Relaxed structures: I4/m Hf5Te4(100) on Pnma Ca2SiO4(010)

3 cells of Hf5Te4(100) on 2 of Ca2SiO4(010), with [010] along [001]; the film is strained by −1.3% and −4.9% in the plane and +3.5% along its normal. The learned potential PET-MAD placed the film on the substrate, for up to three pairs of terminations. DFT then relaxed up to 6 Å on each side of the interface, with the rest of the substrate held and the rest of the film rigid, and the same atoms of each slab alone.

The interface (48 Ca, 45 Hf, 96 O, 24 Si and 36 Te atoms), relaxed in r2SCAN+rVV10:
249
Lattice="10.1446 0 0 0 11.1736 0 0 0 51.2" pbc="T T F"
O 3.615 1.5 6.679
O 8.687 1.5 6.679
Ca 4.864 10.66 6.658
Ca 9.936 10.66 6.658
O 4.601 8.242 7.152
O 9.673 8.242 7.152
O 4.279 5.368 7.805
O 9.351 5.368 7.805
O 1.182 0.945 7.925
O 6.255 0.945 7.925
Si 2.817 1.035 8.012
Si 7.889 1.035 8.012
Ca 4.944 3.193 8.039
Ca 10.016 3.193 8.039
Si 4.879 6.88 8.099
Si 9.951 6.88 8.099
O 1.393 6.76 8.302
O 6.465 6.76 8.302
O 3.411 10.685 8.257
O 8.483 10.685 8.257
Ca 2.585 8.597 8.431
Ca 7.657 8.597 8.431
O 3.419 1.922 9.267
O 8.491 1.922 9.267
O 4.052 7.295 9.507
O 9.125 7.295 9.507
Ca 2.632 5.454 9.551
Ca 7.705 5.454 9.551
Ca 5.036 0.123 9.819
Ca 10.108 0.123 9.819
O 0.966 3.671 10.081
O 6.038 3.671 10.081
O 1.412 9.444 10.157
O 6.484 9.444 10.157
Si 0.379 4.486 11.393
O 3.826 4.514 11.411
Si 5.451 4.486 11.393
O 8.898 4.514 11.411
O 1.086 5.967 11.367
O 6.158 5.967 11.367
Ca 5.062 7.978 11.429
Ca 10.134 7.978 11.429
Si 2.149 10.131 11.447
Si 7.221 10.131 11.447
O 3.771 10.173 11.414
O 8.843 10.173 11.414
O 1.507 0.483 11.464
O 6.58 0.483 11.464
Ca 2.578 2.485 11.456
Ca 7.65 2.485 11.456
O 1.028 3.767 12.734
O 6.1 3.767 12.734
O 1.508 9.353 12.734
O 6.581 9.353 12.734
Ca 0 0 13.107
Ca 5.072 0 13.107
Ca 2.536 5.587 13.107
Ca 7.609 5.587 13.107
O 3.564 1.82 13.479
O 8.636 1.82 13.479
O 4.044 7.407 13.479
O 9.117 7.407 13.479
O 1.276 1.039 14.793
O 6.348 1.039 14.793
Si 2.902 1.081 14.793
Si 7.974 1.081 14.793
Ca 0.053 3.136 14.793
Ca 5.126 3.136 14.793
O 4.046 5.149 14.793
O 9.118 5.149 14.793
O 1.26 6.626 14.793
O 6.332 6.626 14.793
Si 4.707 6.668 14.793
Si 9.779 6.668 14.793
Ca 2.483 8.723 14.793
Ca 7.555 8.723 14.793
O 3.563 10.736 14.793
O 8.635 10.736 14.793
O 3.564 1.82 16.107
O 8.636 1.82 16.107
O 4.044 7.407 16.107
O 9.117 7.407 16.107
Ca 0 0 16.479
Ca 5.072 0 16.479
Ca 2.536 5.587 16.479
Ca 7.609 5.587 16.479
O 1.028 3.767 16.851
O 6.1 3.767 16.851
O 1.508 9.353 16.851
O 6.581 9.353 16.851
O 1.51 0.437 18.165
O 6.582 0.437 18.165
Ca 2.59 2.45 18.165
Ca 7.662 2.45 18.165
Si 0.366 4.506 18.165
O 3.812 4.548 18.165
Si 5.438 4.506 18.165
O 8.884 4.548 18.165
O 1.026 6.024 18.165
O 6.099 6.024 18.165
Ca 5.019 8.037 18.165
Ca 10.091 8.037 18.165
Si 2.17 10.092 18.165
O 3.796 10.135 18.165
Si 7.243 10.092 18.165
O 8.869 10.135 18.165
O 1.028 3.767 19.479
O 6.1 3.767 19.479
O 1.508 9.353 19.479
O 6.581 9.353 19.479
Ca 0 0 19.852
Ca 5.072 0 19.852
Ca 2.536 5.587 19.852
Ca 7.609 5.587 19.852
O 3.564 1.82 20.224
O 8.636 1.82 20.224
O 4.044 7.407 20.224
O 9.117 7.407 20.224
O 4.1 5.104 21.444
O 6.354 1.062 21.532
Si 7.978 1.089 21.542
Ca 0.028 3.109 21.518
Ca 5.158 3.113 21.492
O 9.114 5.131 21.532
O 1.262 6.612 21.515
Si 4.709 6.64 21.5
Si 9.779 6.643 21.514
Ca 2.501 8.755 21.524
Ca 7.591 8.767 21.521
O 1.279 1.013 21.576
Si 2.906 1.076 21.554
O 6.327 6.638 21.568
O 3.593 10.751 21.584
O 8.686 10.772 21.564
O 8.602 1.87 22.847
O 3.897 7.32 22.763
O 9.125 7.382 22.82
O 3.521 1.853 22.881
Ca 2.577 5.394 23.067
Ca 7.642 5.602 23.289
O 6.426 9.472 23.345
Ca 10.067 0.096 23.387
Ca 5.126 0.169 23.389
O 1.136 3.582 23.592
O 6.055 3.776 23.596
O 1.487 9.691 23.989
Ca 4.972 8.236 24.468
O 8.843 9.833 24.475
O 1.054 6.001 24.621
O 8.978 4.404 24.738
O 5.796 6.156 24.718
Ca 0.02 8.073 24.712
Si 7.258 9.896 24.75
Si 0.428 4.475 24.784
Ca 2.638 2.429 24.945
Ca 7.526 2.482 24.857
O 3.766 4.47 24.902
Si 5.4 4.564 24.885
O 3.923 10.152 24.892
O 6.798 0.278 24.989
Si 2.403 9.962 25.325
O 6.811 8.674 25.778
O 1.939 0.184 26.136
O 1.282 3.968 26.142
O 6.16 4.118 26.23
Ca 2.597 5.934 26.266
O 2.187 8.556 26.261
Ca 6.711 6.53 26.705
Te 9.187 2.191 27.421
Te 9.617 6.249 27.524
Te 9.309 9.886 27.508
Hf 1.335 0.512 28.137
Hf 1.104 3.925 28.329
Hf 1.381 8.337 28.258
Hf 8.3 4.254 29.249
Hf 8.048 0.446 29.301
Te 2.888 6.091 29.441
Hf 8.264 8.031 29.368
Te 2.971 2.349 29.759
Te 3.068 9.921 29.816
Hf 10.055 2.29 30.457
Hf -0.001 6.13 30.477
Hf 10.117 9.898 30.472
Te 6.969 2.408 31.026
Te 7.051 6.098 31.067
Te 6.949 9.815 31.113
Hf 1.965 0.538 31.838
Hf 1.927 4.268 31.753
Hf 1.947 7.961 31.763
Hf 8.692 0.542 32.494
Hf 8.71 4.227 32.518
Hf 8.708 7.981 32.524
Te 4.53 0.52 32.936
Te 4.508 4.25 32.896
Te 4.513 7.956 32.903
Te 0.503 2.392 33.499
Te 0.503 6.117 33.499
Te 0.503 9.841 33.499
Hf 6.465 2.386 33.895
Hf 6.465 6.111 33.895
Hf 6.465 9.835 33.895
Hf 3.104 2.375 34.568
Hf 3.104 6.1 34.568
Hf 3.104 9.824 34.568
Te 8.078 0.523 35.415
Te 8.078 4.248 35.415
Te 8.078 7.973 35.415
Hf 5.057 0.519 35.965
Hf 5.057 4.243 35.965
Hf 5.057 7.968 35.965
Te 2.042 0.514 36.516
Te 2.042 4.239 36.516
Te 2.042 7.963 36.516
Hf 7.013 2.386 37.36
Hf 7.013 6.11 37.36
Hf 7.013 9.835 37.36
Hf 3.65 2.378 38.032
Hf 3.65 6.102 38.032
Hf 3.65 9.827 38.032
Te 9.614 2.373 38.428
Te 9.614 6.098 38.428
Te 9.614 9.822 38.428
Te 5.584 0.52 38.998
Te 5.584 4.245 38.998
Te 5.584 7.969 38.998
Hf 1.443 0.513 39.417
Hf 1.443 4.238 39.417
Hf 1.443 7.962 39.417
Hf 8.165 0.513 40.092
Hf 8.165 4.237 40.092
Hf 8.165 7.962 40.092
Te 3.111 2.376 40.95
Te 3.111 6.1 40.95
Te 3.111 9.825 40.95
Hf 0.035 2.375 41.43
Hf 0.035 6.1 41.43
Hf 0.035 9.824 41.43
Te 7.128 2.376 42.086
Te 7.128 6.101 42.086
Te 7.128 9.825 42.086
Hf 1.863 0.514 42.749
Hf 1.863 4.239 42.749
Hf 1.863 7.964 42.749
Hf 8.948 0.514 43.335
Hf 8.948 4.239 43.335
Hf 8.948 7.963 43.335
Te 0.617 2.376 44.585
Te 0.617 6.1 44.585
Te 0.617 9.825 44.585

The strained slab of I4/m Hf5Te4(100) alone (45 Hf and 36 Te atoms), relaxed in r2SCAN+rVV10:
81
Lattice="10.1446 0 0 0 11.1736 0 0 0 30.72" pbc="T T F"
Te 9.469 2.384 6.769
Te 9.469 6.109 6.769
Te 9.469 9.833 6.769
Hf 1.162 0.522 7.979
Hf 1.162 4.247 7.979
Hf 1.162 7.971 7.979
Hf 8.212 0.522 8.608
Hf 8.212 4.246 8.608
Hf 8.212 7.971 8.608
Te 2.97 2.385 9.242
Te 2.97 6.109 9.242
Te 2.97 9.834 9.242
Hf 10.054 2.385 9.887
Hf 10.054 6.109 9.887
Hf 10.054 9.834 9.887
Te 6.978 2.384 10.398
Te 6.978 6.108 10.398
Te 6.978 9.833 10.398
Hf 1.949 0.523 11.236
Hf 1.949 4.248 11.236
Hf 1.949 7.972 11.236
Hf 8.674 0.522 11.884
Hf 8.674 4.247 11.884
Hf 8.674 7.972 11.884
Te 4.519 0.514 12.322
Te 4.519 4.239 12.322
Te 4.519 7.964 12.322
Te 0.488 2.388 12.894
Te 0.488 6.112 12.894
Te 0.488 9.837 12.894
Hf 6.45 2.382 13.29
Hf 6.45 6.106 13.29
Hf 6.45 9.831 13.29
Hf 3.089 2.371 13.963
Hf 3.089 6.096 13.963
Hf 3.089 9.82 13.963
Te 8.063 0.519 14.809
Te 8.063 4.244 14.809
Te 8.063 7.968 14.809
Hf 5.042 0.515 15.36
Hf 5.042 4.239 15.36
Hf 5.042 7.964 15.36
Te 2.027 0.51 15.911
Te 2.027 4.234 15.911
Te 2.027 7.959 15.911
Hf 6.998 2.381 16.755
Hf 6.998 6.106 16.755
Hf 6.998 9.831 16.755
Hf 3.635 2.374 17.426
Hf 3.635 6.098 17.426
Hf 3.635 9.823 17.426
Te 9.599 2.369 17.823
Te 9.599 6.093 17.823
Te 9.599 9.818 17.823
Te 5.569 0.516 18.392
Te 5.569 4.24 18.392
Te 5.569 7.965 18.392
Hf 1.428 0.509 18.811
Hf 1.428 4.233 18.811
Hf 1.428 7.958 18.811
Hf 8.15 0.508 19.487
Hf 8.15 4.233 19.487
Hf 8.15 7.957 19.487
Te 3.096 2.371 20.345
Te 3.096 6.096 20.345
Te 3.096 9.82 20.345
Hf 0.021 2.371 20.825
Hf 0.021 6.096 20.825
Hf 0.021 9.82 20.825
Te 7.113 2.372 21.481
Te 7.113 6.096 21.481
Te 7.113 9.821 21.481
Hf 1.848 0.51 22.144
Hf 1.848 4.235 22.144
Hf 1.848 7.959 22.144
Hf 8.933 0.51 22.73
Hf 8.933 4.234 22.73
Hf 8.933 7.959 22.73
Te 0.602 2.371 23.98
Te 0.602 6.096 23.98
Te 0.602 9.82 23.98
